Relaxed structures: Fm-3m Ar(110) on Cmc21 Si2N2O(110)

4 cells of Ar(110) on 3 of Si2N2O(110), with [001] along [1-10]; the film is strained by +0.8% and −0.7% in the plane and +0.1% along its normal. The learned potential PET-MAD placed the film on the substrate, for up to three pairs of terminations. DFT then relaxed up to 6 Å on each side of the interface, with the rest of the substrate held and the rest of the film rigid, and the same atoms of each slab alone.

The interface (Ar40N48O24Si48), relaxed in r2SCAN+rVV10:
160
Lattice="0 5.2174 0 -14.5465 0 0 0 0 50.4" pbc="T T F"
N -13.819 2.259 6.79
N -8.97 2.259 6.79
N -4.121 2.259 6.79
Si -12.316 2.621 7.206
Si -7.467 2.621 7.206
Si -2.618 2.621 7.206
O -11.732 4.103 7.316
O -6.883 4.103 7.316
O -2.034 4.103 7.316
N -11.366 1.462 7.948
N -6.517 1.462 7.948
N -1.668 1.462 7.948
Si -14.519 1.683 8.19
Si -9.67 1.683 8.19
Si -4.821 1.683 8.19
Si -12.12 0.007 8.469
Si -7.272 0.007 8.469
Si -2.423 0.007 8.469
N -13.802 0.19 8.757
N -8.953 0.19 8.757
N -4.104 0.19 8.757
O -14.326 2.77 9.424
O -9.477 2.77 9.424
O -4.628 2.77 9.424
Si -9.701 4.314 9.875
Si -4.852 4.314 9.875
Si -0.003 4.314 9.875
N -11.379 4.71 9.933
N -6.53 4.71 9.933
N -1.681 4.71 9.933
N -13.799 4.506 11.414
N -8.95 4.506 11.414
N -4.102 4.506 11.414
Si -12.126 4.879 11.477
Si -7.277 4.879 11.477
Si -2.429 4.879 11.477
O -11.867 1.174 12.008
O -7.019 1.174 12.008
O -2.17 1.174 12.008
N -11.373 3.775 12.568
N -6.524 3.775 12.568
N -1.675 3.775 12.568
Si -9.699 4.005 12.884
Si -4.85 4.005 12.884
Si -0.001 4.005 12.884
Si -12.123 2.328 13.122
Si -7.274 2.328 13.122
Si -2.425 2.328 13.122
N -13.797 2.558 13.438
N -8.948 2.558 13.438
N -4.1 2.558 13.438
O -14.292 5.16 13.998
O -9.443 5.16 13.998
O -4.594 5.16 13.998
Si -9.699 1.455 14.534
Si -4.85 1.455 14.534
Si -0.001 1.455 14.534
N -11.373 1.84 14.599
N -6.524 1.84 14.599
N -1.675 1.84 14.599
N -13.797 1.605 16.076
N -8.948 1.605 16.076
N -4.1 1.605 16.076
Si -12.123 1.991 16.141
Si -7.274 1.991 16.141
Si -2.425 1.991 16.141
O -11.867 3.503 16.676
O -7.019 3.503 16.676
O -2.17 3.503 16.676
N -11.373 0.887 17.236
N -6.524 0.887 17.236
N -1.675 0.887 17.236
Si -9.699 1.118 17.552
Si -4.85 1.118 17.552
Si -0.001 1.118 17.552
Si -12.123 4.658 17.79
Si -7.274 4.658 17.79
Si -2.425 4.658 17.79
N -13.797 4.888 18.106
N -8.948 4.888 18.106
N -4.1 4.888 18.106
O -14.292 2.272 18.667
O -9.443 2.272 18.667
O -4.594 2.272 18.667
Si -9.703 3.783 19.198
Si -4.854 3.783 19.199
Si -0.005 3.783 19.198
N -11.376 4.163 19.267
N -6.527 4.162 19.266
N -1.679 4.162 19.266
N -13.802 3.948 20.745
N -8.953 3.948 20.744
N -4.106 3.948 20.746
Si -12.124 4.356 20.808
Si -7.275 4.357 20.807
Si -2.427 4.356 20.808
O -11.915 0.686 21.26
O -7.07 0.69 21.252
O -2.221 0.688 21.255
N -11.374 3.267 21.934
N -6.526 3.269 21.935
N -1.677 3.267 21.933
Si -14.543 3.446 22.213
Si -9.693 3.448 22.212
Si -4.845 3.447 22.215
Si -12.091 1.768 22.502
Si -7.243 1.767 22.497
Si -2.394 1.767 22.499
N -13.785 2 22.756
N -8.937 2.002 22.756
N -4.089 2 22.758
O -14.147 4.573 23.355
O -9.294 4.576 23.352
O -4.444 4.571 23.361
Si -9.884 0.834 23.488
Si -5.036 0.83 23.49
Si -0.187 0.832 23.489
N -11.39 1.187 23.898
N -6.545 1.178 23.889
N -1.693 1.184 23.892
Ar -2.339 3.721 26.135
Ar -13.193 3.527 26.242
Ar -6.032 3.701 26.275
Ar -9.604 3.552 26.405
Ar -4.14 1.093 27.787
Ar -0.537 1.022 27.902
Ar -11.44 0.953 27.987
Ar -7.757 1.021 28.071
Ar -4.216 3.671 30.289
Ar -11.484 3.6 30.395
Ar -7.852 3.636 30.438
Ar -0.574 3.635 30.354
Ar -13.297 1.026 32.182
Ar -9.661 1.026 32.182
Ar -6.024 1.026 32.182
Ar -2.388 1.026 32.182
Ar -11.479 3.634 34.014
Ar -7.842 3.634 34.014
Ar -4.206 3.634 34.014
Ar -0.569 3.634 34.014
Ar -13.297 1.026 35.846
Ar -9.661 1.026 35.846
Ar -6.024 1.026 35.846
Ar -2.388 1.026 35.846
Ar -11.479 3.634 37.677
Ar -7.842 3.634 37.677
Ar -4.206 3.634 37.677
Ar -0.569 3.634 37.677
Ar -13.307 1.022 39.655
Ar -9.671 1.022 39.655
Ar -6.034 1.022 39.655
Ar -2.397 1.022 39.655
Ar -11.488 3.624 41.572
Ar -7.851 3.624 41.572
Ar -4.215 3.624 41.572
Ar -0.578 3.624 41.572
Ar -13.312 1.022 43.488
Ar -9.675 1.022 43.488
Ar -6.039 1.022 43.488
Ar -2.402 1.022 43.488

The strained slab of Fm-3m Ar(110) alone (Ar40), relaxed in r2SCAN+rVV10:
40
Lattice="0 5.2174 0 -14.5465 0 0 0 0 30.24" pbc="T T F"
Ar -11.507 3.619 6.585
Ar -7.871 3.631 6.607
Ar -4.225 3.621 6.584
Ar -0.588 3.636 6.596
Ar -13.325 1.007 8.488
Ar -9.682 1.012 8.5
Ar -6.055 1.009 8.497
Ar -2.405 1.026 8.486
Ar -11.5 3.641 10.418
Ar -7.856 3.616 10.423
Ar -4.219 3.633 10.422
Ar -0.578 3.626 10.421
Ar -13.271 1.029 12.35
Ar -9.634 1.029 12.35
Ar -5.998 1.029 12.35
Ar -2.361 1.029 12.35
Ar -11.453 3.638 14.182
Ar -7.816 3.638 14.182
Ar -4.179 3.638 14.182
Ar -0.543 3.638 14.182
Ar -13.271 1.029 16.013
Ar -9.634 1.029 16.013
Ar -5.998 1.029 16.013
Ar -2.361 1.029 16.013
Ar -11.453 3.638 17.845
Ar -7.816 3.638 17.845
Ar -4.179 3.638 17.845
Ar -0.543 3.638 17.845
Ar -13.281 1.025 19.822
Ar -9.644 1.025 19.822
Ar -6.008 1.025 19.822
Ar -2.371 1.025 19.822
Ar -11.461 3.627 21.739
Ar -7.825 3.627 21.739
Ar -4.188 3.627 21.739
Ar -0.551 3.627 21.739
Ar -13.286 1.026 23.656
Ar -9.649 1.026 23.656
Ar -6.012 1.026 23.656
Ar -2.376 1.026 23.656
